Relaxed point defects in Rb2GePtTe4 (I4/mcm)

Each is one defect in a periodic cell, named by the atoms that it adds and removes. Nearby atoms may have rearranged, and its site needn't be the most stable one. Unless it was free, the lattice is the bulk crystal's, which may come from another functional.

One Te vacancy (Ge6Pt6Rb12Te23, charge +2), loosely relaxed in r2SCAN:
47
Lattice="4.329 4.329 7.4931 -8.6581 8.6581 0 -12.9871 -4.329 7.4931" pbc="T T T"
Te -5.577 1.349 1.84
Te -11.642 7.406 1.836
Te -1.459 2.871 1.948
Te -7.382 5.601 1.896
Rb -8.652 0.037 3.742
Ge -4.253 0.073 3.692
Rb -4.435 4.379 3.736
Ge -8.672 4.311 3.755
Rb -8.608 8.537 3.752
Ge -0.499 3.832 4.097
Te -2.911 1.408 5.502
Te -9.911 -2.969 5.578
Te -7.372 3.007 5.604
Te 1.353 3.018 5.587
Te -15.968 3.096 5.584
Te -9.981 5.597 5.609
Te -1.317 5.68 5.59
Te -5.632 7.363 5.591
Te -14.171 7.475 5.576
Te -11.881 1.102 5.754
Rb -8.551 -0.039 7.438
Pt -4.189 0.138 7.447
Rb -13.024 4.447 7.438
Pt -13.204 -0.237 7.487
Rb -17.328 0.157 7.509
Rb -21.488 4.309 7.508
Pt -8.684 4.291 7.491
Rb -4.379 4.332 7.498
Pt -17.27 4.393 7.466
Pt 0.088 4.417 7.457
Rb -8.658 8.593 7.503
Pt -4.343 8.636 7.496
Te -14.157 7.504 9.324
Te -2.92 1.411 9.381
Te -7.371 2.986 9.376
Te -15.986 3.076 9.369
Te -9.998 5.598 9.371
Te -18.591 5.663 9.379
Te -5.642 7.345 9.4
Rb -8.503 -0.074 11.231
Ge -8.734 4.246 11.168
Ge -17.31 4.338 11.239
Rb -13.052 4.494 11.234
Rb -8.629 8.651 11.228
Ge -12.892 8.769 11.219
Te -10.03 2.948 13.062
Te -16.026 5.616 13.115

One Te vacancy (Ge6Pt6Rb12Te23, charge -2), loosely relaxed in r2SCAN:
47
Lattice="4.329 4.329 7.4931 -8.6581 8.6581 0 -12.9871 -4.329 7.4931" pbc="T T T"
Rb -0.171 0.181 0.054
Rb -4.126 4.188 0.054
Te -7.298 5.677 1.834
Te -5.671 1.301 1.979
Te -1.104 3.235 2.049
Te -11.713 7.343 1.976
Ge -8.615 4.349 3.677
Ge -4.382 -0.028 3.81
Rb -4.202 4.333 3.76
Rb -8.663 8.793 3.752
Te -7.316 3.007 5.531
Te -9.945 5.636 5.543
Te -11.779 1.234 5.631
Te -14.36 7.303 5.647
Te -5.611 7.386 5.577
Te -3.07 1.255 5.667
Te 1.276 3.06 5.665
Te -1.29 5.648 5.674
Pt -13.211 -0.141 7.304
Pt -8.659 4.287 7.403
Rb -8.772 0.046 7.479
Rb -12.949 4.246 7.466
Pt -17.275 4.337 7.482
Rb -4.285 4.362 7.47
Pt -13.045 8.604 7.537
Rb -8.641 8.705 7.47
Pt -4.294 8.69 7.463
Pt -0.02 4.338 7.585
Te -7.358 2.954 9.284
Te -10.005 5.59 9.275
Te -5.623 7.374 9.322
Te -3.074 1.257 9.42
Te -15.971 3.03 9.375
Te -18.594 5.648 9.365
Te -14.329 7.304 9.445
Ge -12.58 0.437 11.183
Ge -8.698 4.265 11.177
Rb -4.436 4.327 11.231
Ge -17.254 4.376 11.244
Rb -8.653 8.564 11.217
Rb -8.709 -0.043 11.263
Rb -13.003 4.263 11.256
Ge -13.016 8.616 11.287
Te -10.103 2.862 12.868
Te -5.661 1.291 13.123
Te -15.948 5.687 13.109
Te -11.656 7.317 13.103

One Te vacancy (Ge6Pt6Rb12Te23, charge +1, atomic moments summing to 0.6 μB), loosely relaxed in r2SCAN:
47
Lattice="4.329 4.329 7.4931 -8.6581 8.6581 0 -12.9871 -4.329 7.4931" pbc="T T T"
Te -5.611 1.341 1.883
Te -1.506 2.826 1.876
Te -7.344 5.639 1.863
Te -11.649 7.382 1.885
Ge -4.227 0.109 3.693
Ge -8.644 4.336 3.714
Rb -4.421 4.425 3.723
Rb -8.569 8.56 3.722
Rb -8.691 0.06 3.751
Rb -12.923 4.292 3.752
Ge -0.821 3.515 4.307
Te -2.858 1.455 5.501
Te -9.894 -2.973 5.571
Te -7.354 3.041 5.575
Te 1.32 2.993 5.639
Te -15.958 3.092 5.572
Te -9.937 5.618 5.583
Te -1.347 5.651 5.645
Te -5.599 7.375 5.575
Te -14.115 7.538 5.618
Te -11.882 1.107 5.79
Pt -13.326 -0.339 7.398
Rb -8.594 0.021 7.443
Rb -12.975 4.411 7.438
Rb -12.896 -4.279 7.486
Rb -17.274 0.089 7.487
Pt -4.14 0.199 7.488
Pt -8.649 4.321 7.483
Pt -17.264 4.381 7.465
Rb -4.354 4.354 7.49
Pt 0.057 4.389 7.511
Rb -8.628 8.637 7.491
Pt -4.314 8.668 7.476
Te -14.135 7.521 9.308
Te -2.877 1.456 9.428
Te -7.373 3.012 9.39
Te -15.97 3.078 9.363
Te -9.963 5.602 9.38
Te -18.564 5.673 9.367
Te -5.615 7.365 9.359
Rb -8.552 -0.053 11.215
Ge -8.729 4.252 11.239
Ge -17.285 4.355 11.227
Rb -13.03 4.443 11.212
Ge -12.875 8.77 11.219
Te -10.154 2.831 12.918
Te -16 5.649 13.093

One Te vacancy (Ge6Pt6Rb12Te23, charge -1, atomic moments summing to 0.6 μB), loosely relaxed in r2SCAN:
47
Lattice="4.329 4.329 7.4931 -8.6581 8.6581 0 -12.9871 -4.329 7.4931" pbc="T T T"
Rb -0.142 0.135 0.064
Rb -4.184 4.202 0.064
Te -7.326 5.665 1.861
Te -5.666 1.306 1.975
Te -1.11 3.219 2.032
Te -11.706 7.342 1.977
Ge -8.628 4.348 3.684
Ge -4.374 -0.022 3.799
Rb -4.207 4.322 3.759
Rb -8.672 8.778 3.758
Te -7.341 3.034 5.532
Te -9.936 5.632 5.537
Te -11.752 1.243 5.575
Te 1.283 3.08 5.649
Te -14.347 7.31 5.633
Te -5.593 7.378 5.565
Te -3.075 1.25 5.667
Te -1.264 5.637 5.651
Pt -13.093 -0.102 7.35
Pt -8.667 4.3 7.425
Rb -8.763 0.023 7.476
Rb -12.973 4.243 7.466
Pt -17.307 4.327 7.491
Rb -4.267 4.36 7.47
Pt -13.044 8.602 7.537
Rb -8.632 8.719 7.472
Pt -4.302 8.679 7.468
Pt -0.003 4.346 7.58
Te -7.382 2.975 9.32
Te -10 5.581 9.315
Te -5.614 7.372 9.347
Te -3.067 1.258 9.413
Te -15.996 3.034 9.379
Te -18.608 5.631 9.377
Te -14.347 7.298 9.428
Rb -8.737 -0.032 11.248
Ge -12.568 0.435 11.163
Rb -13.004 4.249 11.245
Ge -8.704 4.268 11.182
Rb -4.397 4.319 11.224
Ge -17.268 4.367 11.236
Rb -8.666 8.594 11.216
Ge -13.027 8.611 11.254
Te -10.048 2.922 12.949
Te -5.66 1.27 13.094
Te -15.98 5.665 13.094
Te -11.702 7.324 13.09

One Rb vacancy (Ge6Pt6Rb11Te24, charge -1), relaxed in r2SCAN:
47
Lattice="4.329 4.329 7.4931 -8.6581 8.6581 0 -12.9871 -4.329 7.4931" pbc="T T T"
Rb -8.649 8.638 0.458
Te -5.708 1.337 1.918
Te -1.26 3.108 1.895
Te -7.332 5.561 1.907
Ge -4.403 -0.01 3.738
Ge -8.647 4.253 3.719
Rb -4.313 4.314 3.739
Te -9.947 -3.051 5.636
Te -11.672 1.343 5.551
Te -3.104 1.275 5.584
Te -7.338 2.96 5.58
Te 1.294 3.141 5.626
Te -9.955 5.528 5.563
Te -1.336 5.71 5.561
Te -14.345 7.31 5.585
Te -5.57 7.324 5.559
Rb -8.658 8.646 7.023
Rb -13.004 4.34 7.449
Rb -17.3 -0.002 7.492
Rb -8.676 0.016 7.524
Pt -4.412 -0.016 7.479
Pt -12.961 0.08 7.486
Pt -8.66 4.244 7.47
Pt -17.24 4.333 7.497
Rb -4.327 4.322 7.474
Pt -0.078 4.406 7.485
Pt -4.271 8.586 7.484
Te -3.062 1.275 9.34
Te -9.936 5.606 9.335
Te -5.64 7.317 9.348
Te -11.647 1.36 9.391
Te -15.952 3.013 9.384
Te -7.361 2.996 9.41
Te -18.532 5.625 9.402
Te -14.331 7.356 9.418
Te -7.48 11.699 9.353
Rb -8.668 8.655 11.081
Ge -12.97 0.071 11.244
Ge -17.253 4.315 11.242
Ge -8.664 4.335 11.233
Rb -4.359 4.296 11.24
Rb -12.951 4.355 11.227
Ge -12.995 8.667 11.236
Rb -8.654 0.002 11.378
Te -9.93 3.055 13.125
Te -15.982 5.619 13.115
Te -11.652 7.365 13.055

One Pt vacancy (Ge6Pt5Rb12Te24, charge -2), loosely relaxed in r2SCAN:
47
Lattice="4.329 4.329 7.4931 -8.6581 8.6581 0 -12.9871 -4.329 7.4931" pbc="T T T"
Te -5.659 1.283 1.911
Te -7.304 5.682 1.874
Te -11.702 7.336 1.909
Te -1.688 2.634 2.377
Ge -0.118 4.217 3.634
Ge -8.637 4.344 3.711
Ge -4.351 -0.021 3.773
Rb -4.405 4.385 3.789
Rb -8.607 8.574 3.8
Te -11.298 1.696 5.11
Te -7.332 3.046 5.578
Te 1.246 3.021 5.587
Te -9.937 5.636 5.583
Te -1.317 5.575 5.589
Te -14.335 7.306 5.62
Te -5.558 7.42 5.608
Te -3.085 1.242 5.664
Rb -13.123 -4.149 7.5
Rb -17.117 -0.142 7.504
Rb -8.859 0.141 7.485
Rb -12.85 4.141 7.487
Pt -17.318 4.332 7.495
Pt -8.625 4.349 7.485
Rb -4.327 4.331 7.493
Pt -0.029 4.303 7.508
Pt -13.064 8.579 7.52
Rb -8.657 8.658 7.494
Pt -4.249 8.734 7.473
Te -5.58 7.407 9.319
Te -11.796 1.206 9.404
Te -3.089 1.238 9.379
Te -15.994 3.044 9.381
Te -7.331 3.075 9.397
Te -18.616 5.643 9.384
Te -9.907 5.639 9.397
Te -14.361 7.277 9.448
Rb -8.795 0.141 11.231
Rb -12.843 4.192 11.247
Rb -4.251 4.274 11.195
Ge -17.263 4.385 11.231
Ge -13.035 8.603 11.247
Rb -8.704 8.741 11.184
Ge -8.537 4.438 11.345
Te -15.941 5.707 13.037
Te -5.649 1.289 13.095
Te -9.844 3.126 13.073
Te -11.689 7.349 13.102

One Pt vacancy (Ge6Pt5Rb12Te24, charge -1, atomic moments summing to 0.6 μB), relaxed in r2SCAN:
47
Lattice="4.329 4.329 7.4931 -8.6581 8.6581 0 -12.9871 -4.329 7.4931" pbc="T T T"
Te -5.637 1.294 1.912
Te -7.344 5.637 1.884
Te -11.684 7.357 1.912
Te -1.445 2.884 2.183
Ge -8.66 4.323 3.725
Ge -0.018 4.307 3.736
Ge -4.327 0.001 3.765
Rb -4.355 4.349 3.786
Rb -8.646 8.632 3.79
Te -11.535 1.451 5.302
Te -3.039 1.284 5.63
Te -7.351 3.029 5.579
Te 1.302 3.022 5.62
Te -9.951 5.626 5.584
Te -1.305 5.624 5.619
Te -14.294 7.34 5.607
Te -5.615 7.371 5.605
Rb -13.098 -4.173 7.501
Rb -17.161 -0.117 7.502
Rb -8.814 0.114 7.482
Rb -12.874 4.166 7.484
Pt -17.319 4.33 7.484
Pt -8.659 4.317 7.479
Rb -4.33 4.333 7.491
Pt 0.008 4.335 7.51
Pt -13.008 8.637 7.498
Rb -8.659 8.658 7.492
Pt -4.305 8.681 7.481
Te -5.613 7.371 9.346
Te -3.05 1.28 9.387
Te -16.036 3.035 9.387
Te -7.348 3.027 9.37
Te -18.613 5.621 9.384
Te -9.956 5.632 9.365
Te -14.311 7.33 9.386
Te -11.492 1.503 9.785
Rb -8.55 -0.103 11.241
Rb -4.301 4.307 11.203
Rb -13.087 4.428 11.24
Ge -13.006 8.635 11.234
Rb -8.675 8.683 11.199
Ge -8.634 4.349 11.25
Ge -17.3 4.354 11.26
Te -10.153 2.83 12.692
Te -5.625 1.308 13.091
Te -15.983 5.664 13.095
Te -11.68 7.358 13.095

One Ge vacancy (Ge5Pt6Rb12Te24, charge -4), relaxed in r2SCAN:
47
Lattice="4.329 4.329 7.4931 -8.6581 8.6581 0 -12.9871 -4.329 7.4931" pbc="T T T"
Te -7.295 5.677 1.836
Te -5.701 1.292 2.181
Rb -4.036 4.258 3.693
Ge -8.595 4.379 3.681
Rb -8.809 9.112 3.746
Ge -4.293 -0.164 3.859
Te -11.584 1.407 5.37
Te -9.916 5.736 5.479
Te -7.256 3.152 5.555
Te -1.311 5.529 5.551
Te -5.627 7.377 5.566
Te -14.416 7.244 5.704
Te -3.152 1.233 5.809
Te 1.329 2.902 6.055
Pt -12.771 0.203 7.364
Pt -8.602 4.473 7.396
Pt -4.289 8.686 7.447
Rb -8.621 0.143 7.48
Pt -17.367 4.299 7.497
Rb -12.884 4.351 7.455
Rb -4.093 4.482 7.482
Rb -0.185 8.323 7.457
Rb -8.663 8.594 7.486
Rb -4.349 12.934 7.515
Pt -0.186 4.374 7.643
Pt -13.124 8.516 7.635
Te -14.293 -1.268 8.961
Te -11.345 1.644 9.059
Te -7.24 3.151 9.243
Te -9.933 5.733 9.329
Te -5.587 7.38 9.347
Te -7.387 11.62 9.263
Te -16.03 3.004 9.359
Te -18.632 5.641 9.382
Te -3.143 1.194 9.479
Te -14.434 7.222 9.535
Rb -12.873 3.978 11.244
Ge -17.309 4.325 11.206
Ge -8.692 4.274 11.184
Rb -8.678 8.688 11.228
Rb -9.104 0.081 11.299
Rb -4.36 4.29 11.262
Ge -13.084 8.538 11.323
Te -15.994 5.649 13.013
Te -5.715 1.265 13.103
Te -11.744 7.248 13.14
Te -9.911 3.06 13.311

One Ge vacancy (Ge5Pt6Rb12Te24, charge -3, atomic moments summing to 0.6 μB), relaxed in r2SCAN:
47
Lattice="4.329 4.329 7.4931 -8.6581 8.6581 0 -12.9871 -4.329 7.4931" pbc="T T T"
Rb -8.599 8.599 0.05
Te -1.377 2.997 1.452
Te -7.299 5.651 1.856
Te -5.669 1.274 2.075
Rb -4.065 4.263 3.678
Ge -8.614 4.353 3.68
Ge -4.319 -0.182 3.811
Rb -8.763 9.101 3.754
Te -11.634 1.414 5.402
Te -1.141 5.546 5.426
Te -7.29 3.116 5.55
Te -9.93 5.702 5.48
Te -5.586 7.35 5.556
Te -3.138 1.224 5.724
Te -14.443 7.28 5.698
Te 1.468 2.858 6.052
Pt -8.635 4.423 7.402
Rb -4.038 4.449 7.42
Rb -0.18 8.388 7.445
Pt -4.266 8.663 7.443
Pt -12.816 0.218 7.454
Rb -8.856 0.205 7.538
Rb -12.86 4.228 7.5
Pt -17.346 4.321 7.498
Pt -0.118 4.385 7.535
Rb -8.674 8.587 7.468
Pt -13.115 8.562 7.584
Te -7.378 11.624 9.224
Te -7.283 3.126 9.269
Te -9.949 5.7 9.323
Te -5.586 7.367 9.333
Te -3.125 1.226 9.432
Te -16.004 3.022 9.353
Te -18.606 5.65 9.393
Te -11.724 1.398 9.503
Te -14.433 7.292 9.488
Ge -17.282 4.328 11.206
Ge -8.726 4.262 11.207
Rb -4.343 4.317 11.241
Rb -8.696 8.713 11.214
Rb -8.917 0.083 11.342
Rb -12.895 4.248 11.274
Ge -13.072 8.59 11.288
Te -15.975 5.647 13.025
Te -5.684 1.295 13.104
Te -11.724 7.31 13.117
Te -9.919 3.06 13.359

One interstitial Te atom (Ge6Pt6Rb12Te25, charge -2), loosely relaxed in r2SCAN:
49
Lattice="4.329 4.329 7.4931 -8.6581 8.6581 0 -12.9871 -4.329 7.4931" pbc="T T T"
Te -1.671 2.564 1.606
Te -5.701 1.458 1.869
Te -7.342 5.697 1.89
Te -11.725 7.347 1.954
Ge -4.352 0.136 3.736
Ge -4.286 8.602 3.74
Rb -8.659 8.71 3.727
Rb -8.626 0.156 3.85
Rb -12.93 4.412 3.82
Ge -8.639 4.427 3.767
Rb -4.244 4.379 3.756
Ge -0.639 4.05 3.94
Te -5.642 -1.164 5.647
Te -2.982 1.393 5.636
Te -7.284 3.143 5.599
Te -9.943 5.714 5.632
Te -5.633 7.383 5.614
Te -9.914 -2.984 5.666
Te 1.2 3.045 5.654
Te -11.846 1.284 5.811
Te -1.466 5.941 5.977
Pt -13.261 -0.374 7.336
Rb 4.251 4.266 7.383
Rb -13.182 4.611 7.431
Rb -17.244 0.125 7.459
Pt -4.316 0.133 7.535
Rb -8.552 0.152 7.512
Pt -17.254 4.287 7.501
Rb -4.296 4.414 7.511
Pt -8.562 4.464 7.502
Pt -4.339 8.721 7.503
Rb -8.616 8.804 7.491
Pt -0.07 4.355 7.594
Te -10.773 2.607 8.94
Te -11.869 0.14 9.391
Te -2.98 1.437 9.406
Te -15.936 2.967 9.374
Te -7.151 3.26 9.435
Te -18.546 5.575 9.377
Te -9.787 5.896 9.38
Te -14.289 7.486 9.416
Te -5.628 7.458 9.427
Rb -8.66 0.07 11.178
Rb -13.055 4.343 11.188
Ge -12.95 8.776 11.246
Ge -8.653 4.43 11.259
Te -10.164 2.945 12.763
Te -11.649 7.382 13.022
Te -16.028 5.655 13.06

One interstitial Rb atom (Ge6Pt6Rb13Te24, charge +1), loosely relaxed in r2SCAN:
49
Lattice="4.329 4.329 7.4931 -8.6581 8.6581 0 -12.9871 -4.329 7.4931" pbc="T T T"
Te -5.549 1.373 1.848
Te -7.289 5.658 1.841
Te -1.399 2.868 1.903
Te -11.6 7.438 1.92
Rb -8.606 0.089 3.71
Ge -4.113 0.257 3.699
Ge -8.588 4.441 3.736
Rb -8.519 8.673 3.716
Ge -0.069 4.103 3.785
Rb -4.366 4.309 3.777
Ge -4.316 8.54 3.758
Rb -12.862 4.439 3.871
Te -5.523 -0.843 5.546
Te -11.652 0.946 5.572
Te -2.777 1.506 5.575
Te 1.343 2.961 5.637
Te -7.361 3.119 5.622
Te -1.273 5.556 5.562
Te -9.81 5.856 5.576
Te -5.614 7.313 5.645
Te -9.86 -2.988 5.656
Rb -0.005 8.578 7.43
Pt -13.02 -0.244 7.498
Rb -8.619 0.041 7.493
Pt -4.149 0.309 7.484
Rb -11.637 3.624 7.514
Pt -17.425 4.094 7.466
Pt 0.059 4.333 7.487
Rb -4.286 4.361 7.504
Pt -8.527 4.536 7.506
Rb -14.473 5.169 7.469
Rb -8.556 8.73 7.543
Pt -4.284 8.659 7.48
Te -7.365 3.028 9.331
Te -11.653 0.915 9.442
Te -2.801 1.475 9.448
Te -16.103 2.799 9.396
Te -18.528 5.537 9.367
Te -5.587 7.444 9.426
Te -14.19 7.796 9.404
Te -9.82 5.804 9.484
Rb -13.015 4.216 11.113
Ge -8.711 4.197 11.205
Rb -8.599 -0.067 11.277
Ge -12.815 8.847 11.28
Te -10.045 2.905 13.041
Te -15.958 5.548 13.033
Te -11.751 7.188 12.983
Rb -17.259 8.631 14.966

One interstitial Pt atom (Ge6Pt7Rb12Te24, charge +2), loosely relaxed in r2SCAN:
49
Lattice="4.329 4.329 7.4931 -8.6581 8.6581 0 -12.9871 -4.329 7.4931" pbc="T T T"
Rb -4.34 4.319 0.013
Te -5.627 1.297 1.902
Te -1.289 3.037 1.938
Te -7.265 5.723 1.883
Te -11.69 7.352 1.899
Rb -8.61 -0.069 3.776
Ge -4.358 -0.032 3.751
Rb -4.28 4.341 3.751
Rb -13.063 4.379 3.765
Ge -8.53 4.448 3.779
Rb -8.661 8.693 3.758
Te -11.745 1.261 5.608
Te -3.062 1.28 5.58
Te -7.367 2.999 5.571
Te 1.308 3.032 5.607
Te -10.006 5.593 5.561
Te -1.278 5.636 5.603
Te -14.305 7.339 5.616
Te -5.576 7.41 5.624
Pt -8.827 4.162 7.423
Rb -4.214 4.293 7.435
Rb -8.727 8.75 7.431
Pt -4.223 8.752 7.448
Rb -8.701 -0.142 7.48
Pt -12.998 -0.004 7.528
Pt -17.353 4.303 7.47
Rb -13.118 4.27 7.483
Pt -0.011 4.314 7.497
Pt -13.002 8.648 7.491
Rb -4.354 12.963 7.508
Te -5.465 7.516 9.313
Te -11.67 1.323 9.386
Te -3.061 1.289 9.392
Te -16.045 3.022 9.368
Te -7.368 3.134 9.356
Te -18.643 5.608 9.366
Te -9.883 5.608 9.357
Pt -7.217 5.792 9.364
Te -14.282 7.345 9.388
Rb -8.71 -0.013 11.236
Ge -17.323 4.336 11.201
Rb -12.994 4.293 11.246
Ge -13.003 8.64 11.247
Ge -12.957 0.018 11.254
Ge -8.734 4.262 11.354
Te -15.98 5.669 13.009
Te -5.683 1.265 13.074
Te -11.716 7.319 13.082
Te -10.022 2.972 13.204

One interstitial Ge atom (Ge7Pt6Rb12Te24, charge +2), loosely relaxed in r2SCAN:
49
Lattice="4.329 4.329 7.4931 -8.6581 8.6581 0 -12.9871 -4.329 7.4931" pbc="T T T"
Rb -4.305 4.317 0.021
Te -5.498 1.307 1.924
Te -1.206 3.108 1.87
Te -7.396 5.617 1.869
Te -11.596 7.315 1.907
Ge -4.284 -0.082 3.74
Ge -8.766 4.479 3.743
Rb -8.611 8.73 3.717
Rb -4.242 4.293 3.763
Te -3.013 1.21 5.591
Te -11.626 1.375 5.557
Te 1.406 3.056 5.575
Te -7.464 3.176 5.626
Te -1.136 5.636 5.581
Te -10.141 5.78 5.566
Te -14.3 7.33 5.588
Te -5.608 7.258 5.622
Rb -12.97 -4.274 7.48
Rb -8.642 -0.084 7.471
Pt -12.898 0.077 7.476
Rb -3.717 4.14 7.472
Pt -17.349 4.306 7.501
Rb -13.168 4.289 7.51
Pt 0.118 4.323 7.497
Pt -8.979 4.427 7.504
Ge -6.814 5.401 7.492
Pt -13 8.606 7.492
Pt -4.359 8.585 7.52
Rb -8.658 8.831 7.487
Te -11.567 1.377 9.346
Te -3.05 1.224 9.402
Te -16.073 2.993 9.399
Te -7.459 3.144 9.368
Te -18.627 5.643 9.378
Te -10.153 5.758 9.441
Te -5.608 7.239 9.414
Te -14.334 7.327 9.378
Ge -12.846 0.04 11.197
Rb -8.621 0.007 11.242
Ge -17.333 4.345 11.206
Rb -4.266 4.255 11.209
Ge -13.033 8.603 11.24
Rb -8.719 8.679 11.24
Rb -13.07 4.309 11.254
Ge -8.728 4.486 11.271
Te -5.637 1.282 13.078
Te -9.911 3.114 13.096
Te -16.073 5.576 13.134
Te -11.743 7.315 13.089

One interstitial Ge atom (Ge7Pt6Rb12Te24, charge +1, atomic moments summing to 0.6 μB), loosely relaxed in r2SCAN:
49
Lattice="4.329 4.329 7.4931 -8.6581 8.6581 0 -12.9871 -4.329 7.4931" pbc="T T T"
Te -5.438 1.36 1.932
Te -1.223 3.108 1.893
Te -7.415 5.618 1.874
Ge -4.269 -0.087 3.733
Ge -8.794 4.444 3.747
Rb -8.631 8.707 3.701
Ge -4.35 8.671 3.741
Rb -4.276 4.365 3.823
Te -2.962 1.163 5.584
Te -11.666 1.376 5.56
Te 1.373 3.01 5.591
Te -7.467 3.157 5.635
Te -1.102 5.709 5.562
Te -10.165 5.765 5.56
Te -5.699 7.342 5.612
Te -14.323 7.351 5.571
Rb -12.975 -4.279 7.485
Rb -8.66 -0.057 7.466
Rb -17.308 0.052 7.523
Pt -12.93 0.066 7.474
Rb -3.505 4.054 7.474
Pt -17.344 4.329 7.485
Rb -13.134 4.292 7.498
Pt 0.131 4.364 7.482
Pt -8.905 4.487 7.502
Ge -6.569 5.207 7.495
Pt -12.983 8.585 7.481
Pt -4.396 8.616 7.51
Rb -8.636 8.661 7.494
Te -11.597 1.358 9.349
Te -16.052 3.036 9.388
Te -7.483 3.153 9.379
Te -18.616 5.648 9.382
Te -10.187 5.754 9.433
Te -5.696 7.309 9.396
Te -14.346 7.352 9.374
Te -11.691 9.835 9.412
Te -7.31 11.622 9.363
Ge -12.847 0.029 11.215
Rb -13.068 4.34 11.246
Rb -4.306 4.299 11.157
Rb -8.718 8.659 11.243
Rb -8.64 0.009 11.259
Ge -8.783 4.478 11.267
Ge -13.037 8.598 11.256
Te -5.645 1.303 13.073
Te -9.97 3.103 13.116
Te -16.061 5.597 13.142
Te -11.731 7.317 13.098

Te in place of one Rb atom (Ge6Pt6Rb11Te25, charge +1), relaxed in r2SCAN:
48
Lattice="4.329 4.329 7.4931 -8.6581 8.6581 0 -12.9871 -4.329 7.4931" pbc="T T T"
Te -5.634 1.378 1.867
Te -1.208 3.215 1.851
Te -7.352 5.554 1.929
Rb -8.763 8.676 3.341
Ge -4.374 8.621 3.712
Rb -8.627 -0.057 3.777
Ge -4.373 0.12 3.792
Ge -8.702 4.232 3.765
Rb -13.008 4.295 3.77
Rb -4.251 4.333 3.759
Te 1.061 2.974 5.531
Te -2.96 1.329 5.583
Te -11.567 1.406 5.553
Te -7.343 2.998 5.589
Te -15.945 3.061 5.605
Te -9.964 5.606 5.552
Te -1.285 5.79 5.634
Te -5.666 7.3 5.561
Te -14.262 7.427 5.627
Te -9.878 -3.033 5.657
Rb -8.686 8.523 7.388
Te -5.342 11.174 7.438
Pt -4.266 0.05 7.507
Rb -17.235 0.12 7.498
Pt -12.854 0.17 7.484
Pt -17.224 4.335 7.525
Pt -8.644 4.328 7.47
Rb -4.324 4.252 7.505
Pt -0.109 4.311 7.469
Rb -12.998 4.397 7.498
Pt -4.414 8.682 7.488
Rb -8.655 -0.007 7.593
Te -2.946 1.336 9.39
Te -11.567 1.487 9.394
Te -15.941 3.035 9.443
Te -7.356 3.05 9.395
Te -18.603 5.606 9.378
Te -9.917 5.646 9.361
Te -5.657 7.273 9.38
Te -14.259 7.453 9.414
Te -7.608 11.568 9.353
Ge -12.999 0.272 11.159
Rb -12.9 4.437 11.242
Ge -8.6 4.406 11.25
Ge -12.919 8.722 11.262
Rb -8.657 0.098 11.531
Te -16.031 5.619 13.054
Te -9.859 3.161 13.157

Te in place of one Rb atom (Ge6Pt6Rb11Te25, charge +3), relaxed in r2SCAN:
48
Lattice="4.329 4.329 7.4931 -8.6581 8.6581 0 -12.9871 -4.329 7.4931" pbc="T T T"
Rb -8.544 8.574 0.148
Te -7.405 5.543 1.823
Te -1.255 2.82 2.061
Ge -4.183 -0.073 3.69
Rb -8.642 0.066 3.734
Ge -8.681 4.312 3.728
Rb -4.408 4.349 3.731
Rb -12.979 4.259 3.78
Te -8.224 9.362 4.039
Te -2.891 1.316 5.506
Te 1.325 3.061 5.488
Te -5.915 7.637 5.486
Te -7.361 3.023 5.572
Te -16.078 3.155 5.626
Te -9.925 5.63 5.586
Te -14.16 7.411 5.593
Te -11.846 1.102 5.663
Te -1.354 5.609 5.651
Rb -8.609 0.065 7.408
Pt -0.056 4.106 7.433
Pt -12.782 8.706 7.439
Pt -4.515 8.733 7.43
Rb -17.261 -0.018 7.481
Pt -17.475 4.33 7.497
Rb -12.954 4.335 7.469
Pt -8.675 4.293 7.479
Rb -4.424 4.344 7.508
Pt -13.02 -0.283 7.561
Rb -8.822 8.489 7.594
Te -11.768 1.252 9.314
Te -1.143 5.558 9.324
Te -14.141 7.44 9.293
Te -7.289 11.584 9.32
Te -2.948 1.412 9.397
Te -7.367 2.994 9.375
Te -16.059 3.07 9.357
Te -10.014 5.496 9.423
Te -18.614 5.716 9.399
Te -5.702 7.377 9.363
Rb -8.544 0.032 11.205
Ge -13.072 0.132 11.209
Rb -13.018 4.34 11.245
Ge -17.276 4.395 11.212
Ge -12.967 8.788 11.203
Ge -8.75 4.152 11.253
Te -5.677 1.359 13.062
Te -10.04 2.807 13.13
Te -16.018 5.614 13.097

Te in place of one Rb atom (Ge6Pt6Rb11Te25, charge -1), loosely relaxed in r2SCAN:
48
Lattice="4.329 4.329 7.4931 -8.6581 8.6581 0 -12.9871 -4.329 7.4931" pbc="T T T"
Te -5.95 1.628 1.938
Te -1.217 3.105 1.967
Te -7.144 5.469 1.993
Te -9.927 7.018 2.349
Ge -4.81 0.169 3.838
Ge -8.533 4.155 3.79
Rb -4.215 4.312 3.81
Te -1.418 5.934 5.479
Te -9.86 -3.012 5.63
Te -3.197 1.226 5.563
Te -11.641 1.344 5.619
Te -15.888 3.089 5.615
Te -5.453 7.327 5.629
Te -7.252 2.847 5.676
Te -9.793 5.436 5.661
Te -14.507 7.316 5.689
Te 1.244 3.384 5.779
Rb -8.61 8.673 6.797
Pt -4.457 -0.042 7.518
Rb -17.172 0.069 7.53
Rb -4.333 4.27 7.523
Pt -17.179 4.379 7.53
Rb -12.893 4.4 7.491
Pt -0.297 4.675 7.517
Pt -4.094 8.538 7.537
Rb -12.714 -4.016 7.573
Rb -8.701 0.003 7.582
Pt -12.944 0.106 7.557
Pt -8.545 4.141 7.568
Te -3.018 1.217 9.325
Te -11.623 1.41 9.437
Te 0.411 3.034 9.356
Te -15.875 3.075 9.418
Te -9.822 5.614 9.353
Te -5.53 7.284 9.37
Te -7.281 2.897 9.545
Te -18.478 5.627 9.461
Te -14.312 7.343 9.49
Rb -8.513 8.621 11.148
Ge -12.995 0.175 11.288
Ge -17.173 4.343 11.301
Ge -8.594 4.341 11.269
Rb -4.391 4.305 11.262
Rb -12.866 4.452 11.255
Ge -12.927 8.664 11.263
Rb -8.669 -0.008 11.358
Te -9.905 3.112 13.159
Te -15.905 5.663 13.166
